Relaxed structures: amorphous Fe60B22Ge10Hf8

A learned potential made each cell by melting and quenching, and DFT then relaxed it at 0 K.

A cell of the glass, with its volume free (22 B, 60 Fe, 10 Ge and 8 Hf atoms), relaxed in r2SCAN:
100
Lattice="10.4621 0 0 0 10.4621 0 0 0 10.4621" pbc="T T T"
Ge 0.644 10.164 0.278
Fe 0.327 4.126 0.426
Fe 4.091 7.736 0.408
Fe 7.231 7.839 0.386
Fe 3.033 5.219 0.479
Fe 9.794 8.122 0.644
Ge 8 10.172 0.672
Fe 9.691 1.731 0.826
Fe 5.432 3.526 0.77
Ge 8.036 3.74 0.942
Fe 3.042 2.902 1.191
Fe 8.905 5.972 1.179
B 1.031 2.521 1.533
Ge 0.861 6.23 1.596
B 4 9.551 1.624
Fe 4.91 1.048 1.766
Hf 5.884 6.138 1.827
Fe 7.479 1.653 1.926
Fe 2.343 0.674 1.955
Fe 1.959 8.634 1.968
Fe 6.001 8.861 2.182
B 8.193 7.67 2.251
Fe 3.018 6.351 2.578
B 4.05 8.077 2.609
Fe 9.683 3.563 2.66
Fe 1.725 4.161 2.777
Fe 4.246 4.323 2.773
Hf 9.363 10.233 3.044
Ge 6.123 3.026 3.181
Fe 10.046 7.408 3.273
Fe 0.791 1.968 3.464
Fe 8.076 5.887 3.516
B 0.708 8.905 3.614
Ge 6.492 0.174 3.703
Fe 4.092 9.951 3.698
Fe 7.617 8.363 4.067
Fe 5.16 7.109 4.204
Fe 8.279 1.99 4.262
Hf 3.369 2.233 4.263
Fe 0.153 5.118 4.346
Fe 1.671 10.383 4.278
B 10.066 3.045 4.695
Ge 3.124 5.121 4.721
Hf 2.514 7.895 4.734
B 8.999 7.121 5.035
B 7.255 6.698 5.216
B 1.247 3.242 5.253
Hf 5.856 4.609 5.308
Ge 8.483 4.359 5.355
B 0.306 6.886 5.367
Fe 7.985 10.39 5.541
Fe 10.154 8.824 5.595
Fe 5.474 8.931 5.719
Fe 5.681 1.07 5.827
Fe 3.321 0.191 6.033
Hf 10.417 0.986 5.985
B 5.964 6.865 6.308
B 1.604 9.557 6.296
Fe 3.938 6.641 6.5
B 4.114 2.131 6.559
Fe 1.435 5.296 6.603
Fe 7.841 8.152 6.717
Fe 10.246 3.535 6.784
Fe 9.547 6.262 6.886
Ge 7.98 2.015 6.999
Fe 2.139 2.272 6.994
Fe 3.575 4.095 6.96
B 7.247 6.197 7.227
Fe 1.328 7.603 7.166
B 8.877 9.86 7.298
B 4.88 9.979 7.331
Fe 5.75 2.874 7.438
Fe 3.298 8.805 7.551
Fe 6.719 0.011 7.672
Fe 5.433 5.326 7.849
Fe 7.837 4.336 7.921
B 0.54 1.965 8.177
Fe 1.506 10.428 8.198
B 9.986 4.842 8.331
Fe 4.095 1.044 8.37
Fe 10.095 8.564 8.406
Hf 5.673 7.782 8.584
Fe 1.492 3.981 8.702
Fe 3.152 6.077 8.679
Fe 9.572 0.581 8.935
Fe 8.467 6.805 8.959
Fe 9.509 2.926 9.131
Fe 7.913 9.194 9.053
B 5.854 3.933 9.176
Fe 3.854 3.433 9.267
Fe 0.42 6.275 9.489
Ge 1.994 8.106 9.555
Hf 6.853 1.824 9.671
B 9.049 4.947 9.777
Fe 1.682 1.875 9.947
B 4.852 5.418 9.896
Fe 6.94 5.368 10.035
Fe 5.495 9.951 10.326
Fe 3.13 10.162 10.29
B 4.214 1.634 10.358

A cell of the glass, with its volume free (22 B, 60 Fe, 10 Ge and 8 Hf atoms), relaxed in r2SCAN:
100
Lattice="10.504 0 0 0 10.504 0 0 0 10.504" pbc="T T T"
Fe 0.126 3.533 0.002
Ge 4.925 1.929 0.126
Fe 7.05 3.539 0.07
Fe 2.688 0.643 0.186
Fe 2.801 3.608 0.194
Fe 8.96 9.793 0.342
Fe 0.617 6.043 0.77
Fe 6.921 0.543 0.929
Fe 4.898 4.444 0.924
Fe 0.83 9.104 0.908
Ge 3.366 8.856 0.982
B 1.405 2.132 1.113
Fe 3.059 5.975 1.156
B 7.791 2.25 1.596
Fe 8.932 3.912 1.583
Fe 9.169 7.8 1.645
Hf 6.801 5.91 1.676
Ge 6.357 8.694 1.689
B 1.223 0.523 1.782
Fe 9.715 1.448 2.012
Hf 3.551 1.883 2.409
Fe 6.135 3.193 2.379
Hf 1.369 4.063 2.531
Fe 4.512 7.204 2.57
Fe 1.537 7.372 2.551
Fe 2.493 9.836 2.972
Fe 10.481 9.75 3.134
Fe 8.037 9.886 3.083
Fe 4.234 4.723 3.432
Hf 9.677 5.816 3.449
Fe 7.398 1.567 3.553
Fe 1.086 1.462 3.692
B 9.195 8.112 3.747
Fe 7.237 7.464 3.785
Ge 9.37 3.163 3.854
Ge 6.894 4.962 4.24
Hf 5.293 9.948 4.193
Ge 3.163 7.957 4.396
B 3.001 0.823 4.465
Ge 5.261 2.499 4.55
Fe 2.037 5.741 4.513
Fe 9.39 1.002 4.773
Fe 2.858 3.052 4.812
Fe 0.609 8.039 4.752
Fe 5.035 6.531 5.02
B 7.476 0.357 5.295
B 9.14 7.186 5.261
Fe 0.631 3.595 5.359
Fe 8.766 9.198 5.411
B 0.122 9.982 5.463
B 3.627 5.109 5.644
Fe 2.216 9.756 5.556
Fe 8.815 4.829 5.813
Ge 6.694 8.1 5.995
Fe 1.047 1.224 6.069
Fe 0.235 6.183 6.216
Fe 3.708 0.882 6.475
Fe 6.791 2.275 6.531
Fe 4.405 8.714 6.492
B 2.311 2.584 6.745
Fe 4.377 3.435 6.676
Fe 2.448 7.166 6.666
Fe 6.547 5.14 6.785
Fe 6.134 10.439 6.856
Fe 2.108 4.591 6.984
B 10.418 4.39 7.057
Fe 0.555 8.899 7.259
Hf 9.233 0.349 7.538
B 2.744 9.239 7.513
Fe 4.409 5.915 7.624
Hf 8.665 7.161 7.707
B 5.089 1.673 7.772
Fe 0.199 2.609 8.046
B 0.8 7.077 8.075
B 8.374 2.441 8.173
Fe 8.747 4.4 8.217
Fe 5.919 7.761 8.196
Fe 1.666 0.383 8.312
B 7.023 3.539 8.341
B 3.753 7.848 8.3
Fe 3.191 2.223 8.569
B 3.312 4.372 8.637
Fe 0.252 5.339 8.796
Fe 6.692 1.48 8.938
Fe 5.163 3.586 8.896
B 1.675 3.873 8.999
Ge 7.246 9.703 8.996
Hf 4.477 10.074 9.06
Fe 2.425 6.201 9.213
Fe 6.526 5.57 9.283
B 0.162 9.632 9.263
Fe 2.053 8.54 9.366
B 1.547 2.195 9.74
B 4.298 5.306 9.725
Fe 10.233 7.705 9.728
Fe 8.763 1.949 10.19
Fe 4.748 7.252 10.236
Fe 7.46 7.714 10.165
Fe 0.257 0.823 10.338
Ge 8.854 5.64 10.347

A cell of the glass, with its volume free (22 B, 60 Fe, 10 Ge and 8 Hf atoms), relaxed in r2SCAN:
100
Lattice="10.4384 0 0 0 10.4384 0 0 0 10.4384" pbc="T T T"
Fe 8.408 9.505 0.093
Fe 8.899 3.295 0.207
Hf 0.454 6.002 0.161
Fe 3.498 6.364 0.222
B 8.479 5.401 0.313
Fe 6.363 3.344 0.427
Fe -0.001 1.007 0.474
Fe 2.679 1.74 0.506
B 1.785 10.221 0.452
Fe 6.199 8.669 0.726
Fe 4.113 3.64 0.888
Fe 7.495 1.075 1.114
Fe 0.826 3.193 1.086
B 2.367 4.766 1.206
Fe 0.083 9.006 1.185
Fe 2.232 8.317 1.336
Hf 6.285 5.874 1.396
Fe 8.646 7.324 1.469
Fe 3.737 10.242 1.6
B 9.127 10.417 1.817
B 2.113 6.325 1.9
Fe 9.356 4.774 2.089
B 7.702 9.397 2.071
Fe 5.278 1.637 2.188
B 2.604 3.315 2.258
Ge 4.392 7.817 2.281
B 5.491 3.855 2.37
Fe 1.401 0.321 2.453
Fe 7.428 3.271 2.499
B 3.121 1.604 2.588
Fe 3.849 5.323 2.671
Fe 0.279 7.084 2.688
Fe 5.704 9.767 2.921
Hf 9.728 1.966 2.973
Fe 1.2 4.759 2.983
B 1.148 8.868 3.339
Fe 7.072 7.846 3.408
Fe 9.467 9.206 3.451
Fe 7.604 0.549 3.559
Fe 4.159 3.058 3.711
Fe 7.979 5.565 3.736
Fe 2.399 7.038 3.847
Fe 1.675 2.428 3.909
B 10.059 5.791 4.067
Fe 5.807 4.948 4.195
B 8.982 7.257 4.168
Hf 3.219 9.703 4.436
Ge 5.384 1.222 4.731
Fe 7.316 2.8 4.733
Fe 9.48 3.881 4.675
Fe 4.663 7.154 4.68
Fe 0.743 0.11 4.866
B 9.111 0.144 5
Ge 3.456 4.929 5.046
Fe 0.407 7.741 5.085
B 9.143 1.812 5.392
Fe 1.035 5.052 5.374
Ge 5.974 9.146 5.356
B 7.445 4.654 5.623
Fe 6.95 6.786 5.624
Fe 3.126 1.933 5.751
Fe 8.647 8.695 5.796
Fe 0.643 2.529 6.033
Fe 9.174 5.907 6.029
Fe 2.388 6.722 6.426
Hf 5.397 3.364 6.524
Hf 7.368 0.742 6.718
Fe 8.659 3.334 6.851
Fe 4.721 6.008 6.939
Ge 1.388 8.888 6.934
Fe 10.024 0.501 6.99
Fe 4.043 8.431 6.975
Fe 4.596 0.383 7.12
Fe 2.492 4.008 7.085
B 0.099 4.502 7.065
Fe 2.039 0.602 7.369
B 8.233 7.168 7.41
Fe 6.439 8.296 7.548
Fe 6.976 5.447 7.652
Fe 10.28 7.12 7.926
Fe 8.769 9.068 8.209
B 1.167 5.308 8.282
B 3.138 5.645 8.285
Ge 3.458 2.231 8.543
Ge 7.069 2.946 8.647
Fe 9.17 5.019 8.621
Hf 0.591 2.815 8.766
Fe 2.121 7.32 8.864
Ge 8.911 1.005 9.115
Fe 4.959 4.564 9.06
Ge 6.419 10.137 9.121
Ge 5.336 7.06 9.246
Fe 0.603 9.397 9.241
B 1.68 0.704 9.428
Hf 3.644 9.511 9.45
Fe 7.959 7.014 9.542
Fe 2.505 4.336 9.662
B 7.2 4.932 9.691
B 9.66 8.045 9.937
Fe 5.104 1.436 10.169

A cell of the glass, with its volume free (22 B, 60 Fe, 10 Ge and 8 Hf atoms), relaxed in r2SCAN:
100
Lattice="10.4547 0 0 0 10.4547 0 0 0 10.4547" pbc="T T T"
Fe 7.772 6.66 0.002
Fe 5.283 5.765 0.405
Fe 3.354 3.856 0.636
Fe 3.267 9.963 0.669
Fe 7.282 4.063 0.783
Hf 7.621 9.266 0.818
Fe 9.563 5.189 0.953
Fe 5.221 8.043 1.009
Ge 1.77 8.129 0.971
Fe 9.904 7.505 1.127
Fe 0.193 1.335 1.168
Ge 5.39 2.517 1.339
Fe 1.043 3.822 1.455
Fe 3.017 6.041 1.575
Fe 2.662 1.783 1.664
Fe 5.369 10.405 1.79
Fe 8.156 1.482 1.893
B 0.876 5.841 1.898
Fe 6.83 6.076 2.264
B 8.295 4.725 2.432
B 4.755 6.583 2.547
Ge 9.656 9.79 2.45
B 3.555 0.144 2.716
Fe 3.504 8.421 2.738
Fe 9.544 3.237 2.825
Fe 4.552 4.501 2.848
B 1.029 2.237 2.909
Fe 1.548 10.155 2.938
Ge 8.106 7.74 3.209
B 9.937 1.277 3.327
Fe 9.795 5.836 3.323
Fe 4.992 1.548 3.405
Fe 1.439 7.17 3.355
Fe 5.804 8.095 3.559
Hf 6.74 3.493 3.792
Hf 1.904 4.363 3.937
Hf 7.181 0.008 3.95
B 5.63 5.963 4.03
Fe 2.791 1.655 4.073
Fe 9.997 8.17 4.366
B 4.268 3.119 4.454
Fe 3.611 6.786 4.524
B 1.618 0.115 4.846
Fe 8.66 1.994 4.877
Fe 0.638 2.064 4.946
Hf 3.986 9.82 5.048
Fe 10.063 10.361 5.008
Fe 7.63 5.951 5.103
Ge 9.522 4.148 5.164
Fe 1.674 8.554 5.312
Fe 4.981 4.686 5.61
Fe 5.501 1.723 5.705
Fe 7.969 8.531 5.7
Fe 5.812 7.212 5.869
Hf 0.041 6.385 6.133
Ge 3.048 2.461 6.263
Fe 8.03 0.502 6.507
Fe 7.174 3.329 6.484
Ge 2.615 5.353 6.524
B 10.024 1.183 6.694
Fe 1.582 0.512 6.77
B 6.574 5.441 6.867
Ge 6.11 9.727 6.903
B 2.325 9.145 7.169
Ge 4.051 8.014 7.271
Hf 0.644 3.369 7.39
Hf 10.172 9.117 7.492
B 5.549 4.019 7.562
Fe 8.767 4.626 7.565
Fe 7.972 7.124 7.634
Fe 3.899 0.308 7.731
Fe 4.575 5.82 8.047
Fe 6.025 1.743 8.066
Fe 8.62 1.944 8.147
Fe 1.832 7.209 8.059
Fe 3.342 3.638 8.356
B 2.239 1.447 8.556
Fe 7.924 9.953 8.75
Fe 0.186 1.018 8.859
Fe 6.797 5.296 8.868
Fe 9.859 6.306 8.876
B 7.465 3.349 9.144
Fe 6.101 7.765 9.054
Fe 1.946 9.585 9.124
B 9.074 8.131 9.54
Fe 5.335 3.598 9.603
B 10.385 4.398 9.581
B 0.495 7.869 9.554
B 8.606 4.714 9.659
Ge 5.428 10.058 9.713
B 3.524 5.366 9.791
Fe 3.565 7.511 9.78
Fe 3.868 1.534 9.881
Fe 1.485 2.897 9.865
B 8.916 0.796 10.175
Fe 6.979 1.536 10.222
Fe 1.404 5.791 10.193
B 1.79 0.864 10.311
Fe 9.298 2.845 10.345
Fe 10.322 9.691 10.424
